Relaxed structures from a DFT study of these cases:
- an O vacancy with added 2 H near the interface of amorphous Al2O3 on β-Ga2O3(-201)
- an O vacancy near the interface of amorphous Al2O3 on β-Ga2O3(-201)

They can include metastable forms and reference structures, such as a clean host or a free molecule. Learned potentials proposed many of the starting structures, and made any amorphous part.

A periodic cell (Al48Ga60H2O161, charge +4), relaxed in r2SCAN:
271
Lattice="10.5862 0 0 0.3246 10.5813 0 0 0 25.3893" pbc="T T T"
Al 0.432 9.93 0.041
Ga 5.949 8.682 0.15
Ga 3.659 6.651 0.217
Ga 7.812 0.139 0.43
Ga 9.868 2.252 0.356
Ga 1.666 4.233 0.429
O 3.354 4.852 0.819
O 5.424 6.944 0.801
O 0.969 2.675 1.102
O 6.196 4.013 1.146
O 0.375 5.511 1.088
O 7.582 9.076 1.06
O 4.739 9.944 1.105
O 9.571 0.467 1.198
O 3.863 1.907 1.23
O 8.369 6.136 1.173
O 6.638 1.428 1.264
O 2.596 7.679 1.294
O 10.466 8.486 1.325
O 1.829 10.421 1.319
O 8.816 3.383 1.422
Ga 6.454 5.879 2.002
Ga 4.331 3.754 2.06
Ga 2.067 1.592 2.219
Ga 1.024 7.169 2.226
Ga 8.681 8.014 2.186
Ga 3.199 9.269 2.15
Ga 5.055 0.79 2.39
Ga 7.261 2.902 2.457
Ga 9.383 4.936 2.468
Ga 10.833 10.101 2.634
O 4.941 5.293 3.12
O 2.771 3.191 3.167
O 7.122 7.347 3.17
O 3.31 0.376 3.286
O 5.503 2.518 3.316
O 9.894 6.703 3.268
O 7.666 4.632 3.352
O 4.269 8.197 3.433
O 1.483 8.818 3.409
O 0.626 1.058 3.506
O 2.051 6.041 3.454
O 9.254 9.435 3.485
O 6.422 10.264 3.514
O 8.305 1.788 3.609
O 10.506 3.938 3.6
Ga 3.784 6.487 3.903
Ga 1.662 4.345 4.03
Ga 5.982 8.531 3.978
Ga 7.772 0.115 4.085
Ga 10.004 2.258 4.117
Ga 3.211 0.513 5.119
Ga 5.394 2.643 5.149
Ga 9.79 6.853 5.114
Ga 7.578 4.759 5.179
Ga 1.421 8.931 5.226
O 4.892 0.974 5.741
O 7.069 3.094 5.783
O 9.264 5.208 5.775
O 3.69 6.606 5.843
O 0.84 7.3 5.824
O 3.08 9.445 5.79
O 4.248 3.833 5.919
O 1.507 4.477 5.915
O 6.445 5.962 5.936
O 5.896 8.716 5.888
O 7.684 0.274 5.956
O 2.079 1.694 5.953
O 9.874 2.365 5.99
O 8.666 8.024 5.987
O 10.835 10.124 6.018
Ga 9.211 9.626 6.845
Ga 0.534 1.121 6.949
Ga 2.701 3.241 6.908
Ga 10.319 4.106 6.943
Ga 4.878 5.379 6.878
Ga 1.957 6.198 6.895
Ga 7.08 7.478 6.925
Ga 4.155 8.339 6.891
Ga 6.269 10.482 6.93
Ga 8.123 2.025 6.98
O 3.147 5.009 7.947
O 5.329 7.131 7.95
O 9.331 0.743 7.992
O 6.586 1.422 8.036
O 0.942 2.875 7.958
O 0.415 5.614 8.009
O 2.597 7.73 7.959
O 7.514 9.234 7.965
O 4.778 9.87 8.009
O 8.77 3.526 8.055
O 1.566 0.062 8.238
O 3.718 2.206 8.189
O 5.9 4.351 8.191
O 8.1 6.432 8.252
O 10.273 8.549 8.374
Ga 3.283 0.509 8.698
Ga 5.409 2.665 8.672
Ga 7.593 4.743 8.745
Ga 9.819 6.725 8.772
Ga 1.538 8.933 8.759
H 9.807 9.04 9.165
Ga 9.269 0.895 9.824
Ga 0.842 3.038 9.789
Ga 3.032 5.157 9.788
Ga 5.216 7.267 9.788
Ga 7.375 9.368 9.794
O 9.16 9.702 10.281
O 0.357 1.363 10.399
O 2.516 3.495 10.389
O 4.7 5.623 10.42
O 6.891 7.717 10.451
O 3.199 0.651 10.588
O 5.309 2.815 10.566
O 10.259 4.207 10.598
O 7.51 4.838 10.645
O 1.887 6.347 10.622
O 9.707 6.973 10.646
O 4.08 8.465 10.604
O 1.318 9.077 10.616
O 6.349 10.552 10.741
O 8.147 1.91 10.868
Ga 1.444 0.277 11.543
Ga 6.4 1.646 11.551
Ga 3.553 2.444 11.609
Ga 8.732 3.632 11.638
Ga 0.349 5.72 11.612
Ga 7.948 6.59 11.636
Ga 2.546 7.857 11.618
Ga 4.684 10.011 11.608
Ga 5.732 4.566 11.651
Ga 10.163 8.67 11.66
H 6.649 8.839 12.385
O 10.714 10.282 12.526
O 2.05 1.795 12.615
O 4.199 3.958 12.626
O 8.514 8.244 12.628
O 2.924 9.613 12.636
O 4.806 1.179 12.675
O 6.985 3.236 12.699
O 9.204 5.378 12.686
O 6.385 6.078 12.666
O 1.401 4.712 12.831
O 0.757 7.505 12.751
O 5.796 8.955 12.84
O 9.835 2.618 12.86
O 3.541 6.885 12.961
Ga 9.541 0.955 13.422
Ga 0.972 3.045 13.392
Ga 3.08 5.166 13.445
Ga 5.25 7.294 13.46
Ga 8.441 8.301 14.441
Al 2.861 9.696 14.408
Al 4.747 1.129 14.5
Al 6.976 3.276 14.507
Al 9.281 5.348 14.48
Al 0.766 7.522 14.556
O 6.43 1.606 14.837
O 4.518 10.062 14.872
O 1.353 0.276 15.044
O 8.65 3.792 14.987
O 8.052 6.535 14.991
O 9.05 0.77 15.126
O 5.745 4.419 15.144
O 0.269 5.902 15.075
O 10.147 8.746 15.12
O 0.811 2.945 15.22
O 2.263 8.218 15.183
O 3.617 2.261 15.337
O 2.967 5.05 15.252
O 5.46 7.344 15.311
O 7.427 9.312 15.566
Al 6.504 5.952 15.766
Al 1.933 1.742 15.995
Al 10.719 10.343 15.983
Al 4.111 3.874 16.087
Al 7.279 0.734 16.212
Al 5.525 9.02 16.227
Al 9.675 2.808 16.277
Al 1.395 5.121 16.464
O 7.927 2.377 16.925
O 5.562 0.201 16.954
O 0.073 1.36 17.025
Al 2.338 8.29 17.023
O 10.474 4.193 17.211
O 7.014 5.318 17.29
O 1.445 6.773 17.329
Al 8.191 8.708 17.271
O 3.926 9.067 17.258
O 2.651 4.117 17.39
O 1.015 9.482 17.359
O 2.562 1.031 17.534
O 8.587 10.407 17.487
O 6.543 8.183 17.623
O 5.115 3.611 17.65
O 9.202 7.326 17.768
Al 4.062 0.159 17.927
Al 6.964 3.443 18.061
Al 1.006 0.452 18.277
Al 8.162 5.976 18.422
Al 3.792 4.144 18.724
Al 0.321 7.414 18.762
Al 10.173 4.108 18.955
O 8.415 4.26 18.968
Al 7.69 0.576 19.071
O 6.568 1.951 19.132
Al 6.439 8.228 19.394
O 10.611 5.761 19.569
O 2.011 7.897 19.587
O 4.353 0.442 19.663
O 4.094 5.585 19.678
O 0.437 2.859 19.839
O 7.4 6.766 19.796
O 4.742 8.356 19.811
O 7.49 9.582 19.797
O 1.11 0.153 19.936
O 10.237 8.605 19.926
O 9.095 0.702 20.005
O 3.452 2.933 19.962
Al 3.476 7.163 20.214
Al 5.159 2.096 20.29
Al 1.913 3.064 20.816
Al 1.164 9.109 20.89
Al 4.314 9.768 20.857
Al 10.514 1.268 20.961
O 5.771 3.728 20.954
Al 9.033 9.572 20.971
Al 0.268 5.804 21.339
Al 4.965 5.288 21.367
Al 7.934 6.457 21.48
O 1.623 4.654 21.653
O 2.832 9.415 21.793
O 1.552 1.805 21.942
O 9.197 5.207 21.855
O 3.993 6.818 21.868
O 5.373 1.46 21.959
O 0.865 7.32 21.993
O 8.611 8.002 21.967
O 10.581 10.212 21.959
O 6.329 6.242 22.106
O 5.487 9.311 22.097
O 9.488 2.195 22.266
O 8.111 10.535 22.348
Al 6.121 0.055 22.769
Al 5.575 3.121 22.769
O 4.235 4.359 22.756
Al 8.866 3.708 22.93
Al 5.416 7.637 22.874
Al 2.606 4.752 23.171
Al 9.224 0.646 23.26
O 7.161 3.69 23.484
Al 3.048 9.396 23.595
Al 1.706 1.709 23.68
Al 0.939 7.356 23.741
Al 8.584 8.274 23.726
O 6.871 7.956 24.012
O 3.021 0.519 24.098
O 2.017 3.395 24.143
O 2.14 6.111 24.223
O 9.83 7.023 24.248
O 4.213 8.147 24.214
O 1.477 8.933 24.282
O 0.212 1.014 24.372
O 5.245 2.399 24.402
O 9.735 4.13 24.427
O 9.375 9.719 24.429
O 6.168 10.487 24.516
O 8.241 1.667 24.683
Al 4.455 0.961 25.138
Al 6.791 2.865 25.139
Al 9.557 5.642 25.308

A periodic cell (Al48Ga60H2O161, charge +3, net moment 1 μB), relaxed in r2SCAN:
271
Lattice="10.5862 0 0 0.3246 10.5813 0 0 0 25.3893" pbc="T T T"
Al 0.437 9.93 0.042
Ga 3.66 6.652 0.218
Ga 5.95 8.684 0.152
Ga 7.816 0.142 0.433
Ga 9.87 2.253 0.358
Ga 1.668 4.235 0.428
O 3.358 4.852 0.817
O 5.427 6.944 0.799
O 0.972 2.675 1.098
O 0.378 5.513 1.087
O 7.587 9.076 1.056
O 4.74 9.945 1.107
O 9.576 0.469 1.197
O 3.865 1.907 1.232
O 6.196 4.015 1.15
O 8.371 6.138 1.175
O 6.64 1.43 1.266
O 2.597 7.681 1.293
O 10.47 8.486 1.325
O 1.833 10.421 1.318
O 8.814 3.387 1.419
Ga 6.455 5.881 2.009
Ga 4.332 3.757 2.067
Ga 2.069 1.593 2.221
Ga 1.028 7.17 2.231
Ga 8.683 8.016 2.188
Ga 3.201 9.268 2.157
Ga 5.056 0.791 2.397
Ga 7.262 2.904 2.464
Ga 9.385 4.938 2.473
Ga 10.837 10.1 2.635
O 4.941 5.296 3.122
O 2.771 3.194 3.165
O 7.122 7.35 3.169
O 3.312 0.376 3.289
O 5.504 2.519 3.32
O 9.898 6.705 3.267
O 7.668 4.634 3.354
O 4.275 8.191 3.43
O 1.488 8.818 3.409
O 0.63 1.06 3.501
O 2.059 6.037 3.452
O 9.255 9.436 3.478
O 6.429 10.259 3.507
O 8.313 1.783 3.599
O 10.515 3.934 3.59
Ga 3.787 6.486 3.922
Ga 1.666 4.344 4.042
Ga 5.984 8.53 3.99
Ga 7.775 0.114 4.091
Ga 10.008 2.258 4.122
Ga 3.214 0.511 5.128
Ga 9.793 6.856 5.119
Ga 5.395 2.643 5.162
Ga 7.582 4.76 5.187
Ga 1.427 8.93 5.231
O 4.901 0.965 5.728
O 7.078 3.087 5.766
O 9.276 5.203 5.758
O 0.85 7.295 5.813
O 3.091 9.435 5.778
O 4.248 3.836 5.92
O 1.514 4.475 5.921
O 6.446 5.958 5.945
O 3.693 6.602 5.853
O 5.898 8.71 5.892
O 7.688 0.269 5.953
O 2.085 1.696 5.954
O 9.884 2.366 5.985
O 8.667 8.027 5.984
O 10.838 10.125 6.008
Ga 2.711 3.236 6.929
Ga 10.324 4.109 6.949
Ga 4.884 5.37 6.902
Ga 1.959 6.199 6.909
Ga 7.085 7.476 6.938
Ga 4.154 8.339 6.908
Ga 9.218 9.626 6.854
Ga 6.269 10.482 6.939
Ga 0.538 1.119 6.955
Ga 8.125 2.026 6.981
O 9.34 0.743 7.976
O 6.587 1.418 8.016
O 0.951 2.875 7.963
O 8.773 3.538 8.027
O 3.149 5.007 7.958
O 0.412 5.626 7.999
O 5.327 7.122 7.959
O 2.587 7.738 7.959
O 7.513 9.229 7.966
O 4.773 9.871 8.006
O 1.577 0.055 8.226
O 3.742 2.195 8.192
O 5.91 4.325 8.199
O 8.111 6.423 8.243
O 10.271 8.558 8.379
Ga 3.284 0.509 8.728
Ga 5.429 2.643 8.732
Ga 7.6 4.736 8.759
Ga 9.823 6.729 8.793
Ga 1.538 8.94 8.784
H 9.802 9.053 9.173
Ga 9.258 0.92 9.812
Ga 0.852 3.027 9.804
Ga 3.038 5.139 9.809
Ga 5.216 7.253 9.806
Ga 7.373 9.367 9.802
O 9.156 9.724 10.272
O 0.355 1.349 10.386
O 2.533 3.471 10.389
O 4.713 5.599 10.421
O 6.895 7.708 10.441
O 3.187 0.639 10.604
O 5.327 2.774 10.61
O 10.268 4.22 10.573
O 7.519 4.86 10.645
O 1.891 6.331 10.631
O 4.07 8.45 10.602
O 1.311 9.076 10.632
O 8.09 2.037 10.665
O 9.714 6.984 10.651
O 6.33 10.549 10.723
Ga 1.379 0.278 11.619
Ga 6.476 1.594 11.616
Ga 3.563 2.413 11.63
Ga 8.744 3.627 11.615
Ga 0.347 5.715 11.625
Ga 7.947 6.584 11.637
Ga 2.539 7.849 11.63
Ga 4.674 10.009 11.611
Ga 5.734 4.535 11.668
Ga 10.165 8.704 11.685
H 6.64 8.831 12.401
O 2.04 1.784 12.619
O 4.184 3.943 12.634
O 8.505 8.23 12.614
O 2.925 9.593 12.646
O 10.674 10.3 12.582
O 4.806 1.158 12.699
O 6.978 3.257 12.693
O 9.207 5.382 12.684
O 6.38 6.067 12.668
O 9.745 2.538 12.816
O 1.35 4.644 12.835
O 0.759 7.493 12.752
O 5.772 8.927 12.83
O 3.521 6.844 12.96
Ga 9.042 0.865 13.246
Ga 0.856 2.952 13.372
Ga 3.026 5.119 13.439
Ga 5.227 7.265 13.459
Ga 8.448 8.315 14.421
Al 2.89 9.691 14.413
Al 4.761 1.13 14.519
Al 6.978 3.294 14.496
Al 9.287 5.354 14.476
Al 0.771 7.528 14.55
O 6.426 1.641 14.875
O 4.545 10.055 14.881
O 8.646 3.805 14.983
O 8.062 6.548 14.989
O 1.421 0.277 15.06
O 9.07 0.827 15.14
O 5.747 4.435 15.142
O 0.272 5.912 15.077
O 10.153 8.752 15.108
O 0.808 2.944 15.211
O 2.276 8.211 15.173
O 3.63 2.268 15.35
O 2.959 5.05 15.253
O 5.465 7.35 15.311
O 7.445 9.32 15.561
Al 6.514 5.963 15.759
Al 10.75 10.382 15.896
Al 1.945 1.756 15.997
Al 4.118 3.884 16.079
Al 7.343 0.752 16.197
Al 9.684 2.769 16.226
Al 5.539 9.031 16.222
Al 1.391 5.114 16.452
O 7.95 2.385 16.95
O 5.574 0.198 16.962
O 0.103 1.362 17.017
Al 2.341 8.292 17.002
O 10.471 4.184 17.193
Al 8.209 8.714 17.241
O 7.019 5.328 17.286
O 1.455 6.773 17.331
O 3.93 9.064 17.261
O 1.013 9.479 17.327
O 2.649 4.117 17.393
O 2.576 1.036 17.542
O 8.572 10.407 17.511
O 6.562 8.186 17.617
O 5.12 3.626 17.652
O 9.21 7.331 17.763
Al 4.072 0.161 17.921
Al 6.973 3.452 18.054
Al 1.015 0.432 18.248
Al 8.166 5.986 18.415
Al 3.792 4.149 18.718
Al 0.322 7.42 18.748
Al 10.169 4.107 18.93
O 8.413 4.277 18.976
Al 7.672 0.58 19.068
O 6.561 1.966 19.139
Al 6.446 8.237 19.382
O 10.615 5.762 19.559
O 2.008 7.903 19.598
O 4.353 0.447 19.666
O 4.093 5.587 19.683
O 0.423 2.869 19.845
O 7.404 6.776 19.793
O 4.75 8.356 19.813
O 7.468 9.597 19.825
O 1.091 0.159 19.919
O 10.232 8.607 19.923
O 9.069 0.706 20.021
O 3.453 2.942 19.966
Al 3.477 7.168 20.209
Al 5.156 2.102 20.291
Al 1.906 3.067 20.807
Al 10.504 1.274 20.946
Al 1.159 9.118 20.878
Al 4.316 9.77 20.852
O 5.769 3.733 20.968
Al 9.025 9.581 20.966
Al 0.267 5.804 21.326
Al 4.963 5.294 21.369
Al 7.935 6.463 21.473
O 1.623 4.655 21.652
O 2.829 9.424 21.787
O 1.552 1.806 21.935
O 9.196 5.212 21.855
O 3.992 6.826 21.868
O 5.374 1.467 21.964
O 0.86 7.316 21.993
O 8.611 8.006 21.967
O 10.58 10.218 21.956
O 6.33 6.249 22.104
O 5.475 9.319 22.108
O 9.488 2.2 22.27
O 8.11 10.532 22.365
Al 6.118 0.061 22.771
Al 5.576 3.128 22.773
O 4.237 4.371 22.767
Al 8.867 3.714 22.929
Al 5.415 7.641 22.873
Al 2.603 4.755 23.168
Al 9.229 0.647 23.258
O 7.163 3.695 23.491
Al 3.049 9.398 23.588
Al 1.706 1.71 23.672
Al 0.936 7.357 23.738
Al 8.583 8.282 23.723
O 6.87 7.961 24.011
O 3.022 0.522 24.096
O 2.017 3.396 24.14
O 2.136 6.112 24.224
O 4.211 8.146 24.214
O 9.827 7.029 24.251
O 1.479 8.934 24.278
O 0.216 1.016 24.371
O 5.246 2.402 24.406
O 9.736 4.136 24.426
O 9.382 9.72 24.432
O 6.166 10.49 24.519
O 8.243 1.669 24.687
Al 4.454 0.963 25.14
Al 6.794 2.866 25.145
Al 9.559 5.646 25.309

A periodic cell (Al48Ga60H2O161, charge +2), relaxed in r2SCAN:
271
Lattice="10.5862 0 0 0.3246 10.5813 0 0 0 25.3893" pbc="T T T"
Al 0.44 9.929 0.042
Ga 3.663 6.651 0.221
Ga 5.95 8.686 0.153
Ga 7.819 0.143 0.434
Ga 9.871 2.252 0.359
Ga 1.673 4.233 0.432
O 3.364 4.849 0.814
O 5.432 6.941 0.794
O 7.594 9.073 1.047
O 0.978 2.67 1.092
O 0.383 5.511 1.083
O 4.742 9.944 1.107
O 9.58 0.468 1.193
O 3.868 1.905 1.234
O 6.198 4.015 1.154
O 8.375 6.137 1.175
O 6.643 1.432 1.264
O 2.599 7.682 1.289
O 10.477 8.486 1.32
O 1.837 10.419 1.315
O 8.815 3.389 1.415
Ga 6.457 5.882 2.014
Ga 4.336 3.758 2.076
Ga 2.073 1.592 2.225
Ga 1.035 7.169 2.237
Ga 8.688 8.015 2.187
Ga 3.205 9.265 2.164
Ga 5.059 0.792 2.406
Ga 7.266 2.905 2.472
Ga 9.389 4.938 2.478
Ga 10.844 10.099 2.636
O 4.944 5.297 3.122
O 2.773 3.195 3.16
O 7.126 7.351 3.164
O 3.315 0.373 3.291
O 5.508 2.518 3.327
O 9.906 6.706 3.263
O 7.673 4.635 3.357
O 2.071 6.03 3.448
O 4.284 8.181 3.423
O 1.495 8.816 3.407
O 0.636 1.06 3.495
O 9.259 9.436 3.468
O 6.44 10.25 3.495
O 8.327 1.775 3.586
O 10.53 3.927 3.576
Ga 3.794 6.482 3.943
Ga 5.988 8.527 3.998
Ga 7.781 0.111 4.095
Ga 10.017 2.257 4.126
Ga 1.674 4.342 4.057
Ga 3.223 0.506 5.139
Ga 9.803 6.855 5.122
Ga 5.404 2.639 5.179
Ga 7.594 4.756 5.198
Ga 1.437 8.926 5.236
O 4.918 0.95 5.712
O 7.098 3.074 5.748
O 9.297 5.195 5.735
O 0.868 7.284 5.798
O 3.109 9.42 5.763
O 7.699 0.261 5.947
O 4.255 3.835 5.924
O 1.529 4.47 5.928
O 3.704 6.592 5.863
O 5.903 8.696 5.891
O 2.103 1.696 5.962
O 9.905 2.365 5.98
O 6.452 5.945 5.957
O 8.674 8.026 5.975
O 10.847 10.124 5.996
Ga 4.9 5.35 6.938
Ga 1.969 6.196 6.922
Ga 7.094 7.47 6.947
Ga 4.16 8.331 6.921
Ga 9.229 9.624 6.858
Ga 6.277 10.48 6.947
Ga 0.549 1.119 6.964
Ga 8.135 2.025 6.987
Ga 2.736 3.227 6.963
Ga 10.342 4.111 6.952
O 9.356 0.745 7.961
O 6.598 1.409 7.999
O 0.971 2.877 7.973
O 8.787 3.553 7.991
O 3.158 5.001 7.974
O 0.415 5.639 7.988
O 5.329 7.107 7.97
O 2.583 7.744 7.954
O 7.516 9.219 7.955
O 4.773 9.866 7.995
O 1.596 0.049 8.21
O 3.791 2.184 8.206
O 5.928 4.283 8.215
O 8.125 6.41 8.226
O 10.271 8.567 8.374
Ga 3.297 0.508 8.746
Ga 5.477 2.603 8.836
Ga 7.614 4.724 8.77
Ga 9.827 6.736 8.8
Ga 1.537 8.946 8.793
H 9.792 9.075 9.174
Ga 9.246 0.955 9.804
Ga 0.871 3.021 9.826
Ga 3.051 5.119 9.837
Ga 5.218 7.232 9.828
Ga 7.359 9.368 9.797
O 9.149 9.74 10.24
O 0.36 1.339 10.368
O 2.558 3.447 10.402
O 4.729 5.57 10.433
O 6.903 7.7 10.424
O 8.072 2.142 10.515
O 3.175 0.624 10.61
O 10.284 4.232 10.561
O 7.537 4.886 10.639
O 1.897 6.323 10.635
O 9.72 6.998 10.647
O 4.067 8.435 10.606
O 1.303 9.074 10.633
O 5.375 2.719 10.692
O 6.298 10.548 10.675
Ga 8.74 3.623 11.592
Ga 0.343 5.719 11.63
Ga 7.94 6.578 11.635
Ga 2.533 7.85 11.634
Ga 4.677 10.018 11.607
Ga 1.338 0.282 11.651
Ga 3.613 2.375 11.652
Ga 5.75 4.479 11.687
Ga 10.152 8.725 11.683
Ga 6.687 1.424 11.787
H 6.633 8.829 12.411
O 2.031 1.782 12.618
O 8.489 8.23 12.597
O 2.907 9.582 12.647
O 10.614 10.321 12.579
O 4.782 1.118 12.729
O 7.003 3.333 12.711
O 4.181 3.928 12.663
O 9.215 5.404 12.685
O 6.37 6.07 12.663
O 0.751 7.498 12.749
O 9.707 2.518 12.791
O 1.329 4.631 12.841
O 5.758 8.919 12.828
O 3.503 6.832 12.967
Ga 8.814 0.848 13.144
Ga 0.807 2.926 13.348
Ga 3.006 5.1 13.435
Ga 5.213 7.254 13.451
Ga 8.43 8.326 14.397
Al 2.884 9.69 14.406
Al 4.745 1.135 14.531
Al 6.966 3.321 14.492
Al 9.279 5.362 14.471
Al 0.757 7.532 14.54
O 6.387 1.69 14.924
O 4.53 10.056 14.902
O 8.633 3.823 15.002
O 8.054 6.561 14.992
O 1.413 0.273 15.052
O 9.027 0.829 15.111
O 0.261 5.922 15.084
O 10.131 8.749 15.105
O 0.787 2.939 15.197
O 5.729 4.455 15.153
O 2.263 8.211 15.166
O 2.941 5.05 15.256
O 5.45 7.357 15.31
O 3.61 2.272 15.361
O 7.429 9.322 15.55
Al 6.503 5.977 15.758
Al 10.718 10.399 15.846
Al 1.926 1.754 15.982
Al 4.109 3.889 16.076
Al 7.364 0.765 16.172
Al 9.677 2.768 16.204
Al 5.528 9.036 16.219
Al 1.385 5.12 16.445
O 5.566 0.187 16.98
O 0.089 1.36 17
O 7.963 2.382 16.973
Al 2.325 8.299 16.985
O 10.472 4.184 17.189
Al 8.207 8.711 17.205
O 7.01 5.333 17.286
O 1.451 6.779 17.337
O 3.914 9.058 17.272
O 0.99 9.475 17.311
O 2.643 4.134 17.404
O 2.558 1.034 17.536
O 8.563 10.399 17.504
O 6.565 8.18 17.609
O 5.114 3.629 17.657
O 9.205 7.334 17.762
Al 4.056 0.161 17.917
Al 6.97 3.456 18.049
Al 0.994 0.422 18.224
Al 8.157 5.994 18.409
Al 3.789 4.157 18.717
Al 0.315 7.428 18.739
Al 10.163 4.114 18.919
Al 7.661 0.585 19.047
O 8.408 4.289 18.978
O 6.554 1.974 19.144
Al 6.447 8.248 19.369
O 10.613 5.768 19.557
O 2.001 7.908 19.611
O 4.338 0.455 19.667
O 4.093 5.593 19.688
O 0.41 2.879 19.849
O 7.399 6.785 19.792
O 4.752 8.361 19.815
O 7.454 9.61 19.831
O 1.074 0.166 19.903
O 10.224 8.611 19.922
O 9.052 0.712 20.017
O 3.449 2.953 19.97
Al 3.475 7.176 20.206
Al 5.151 2.107 20.289
Al 1.899 3.071 20.802
Al 4.313 9.776 20.848
Al 10.493 1.281 20.932
Al 1.153 9.127 20.868
O 5.765 3.738 20.976
Al 9.015 9.591 20.957
Al 0.263 5.808 21.32
Al 4.96 5.3 21.37
Al 7.931 6.471 21.468
O 1.619 4.658 21.652
O 2.823 9.434 21.784
O 1.548 1.809 21.93
O 9.191 5.218 21.855
O 3.99 6.834 21.868
O 10.575 10.226 21.949
O 5.368 1.473 21.965
O 0.852 7.316 21.996
O 8.606 8.013 21.966
O 6.328 6.254 22.105
O 5.466 9.327 22.112
O 9.483 2.205 22.268
O 8.107 10.538 22.367
Al 6.115 0.067 22.77
Al 5.573 3.133 22.775
O 4.236 4.381 22.774
Al 8.864 3.719 22.927
Al 5.413 7.647 22.871
Al 2.599 4.758 23.167
Al 9.23 0.65 23.254
O 7.162 3.697 23.495
Al 3.049 9.401 23.584
Al 1.705 1.712 23.667
Al 0.934 7.358 23.738
Al 8.582 8.285 23.721
O 6.868 7.966 24.009
O 3.023 0.524 24.095
O 2.016 3.397 24.138
O 2.135 6.114 24.223
O 4.21 8.149 24.214
O 9.825 7.031 24.253
O 1.48 8.936 24.274
O 0.217 1.017 24.367
O 5.246 2.404 24.409
O 9.737 4.14 24.421
O 9.385 9.722 24.428
O 6.166 10.493 24.519
O 8.245 1.67 24.687
Al 4.455 0.963 25.144
Al 6.794 2.866 25.15
Al 9.562 5.646 25.311
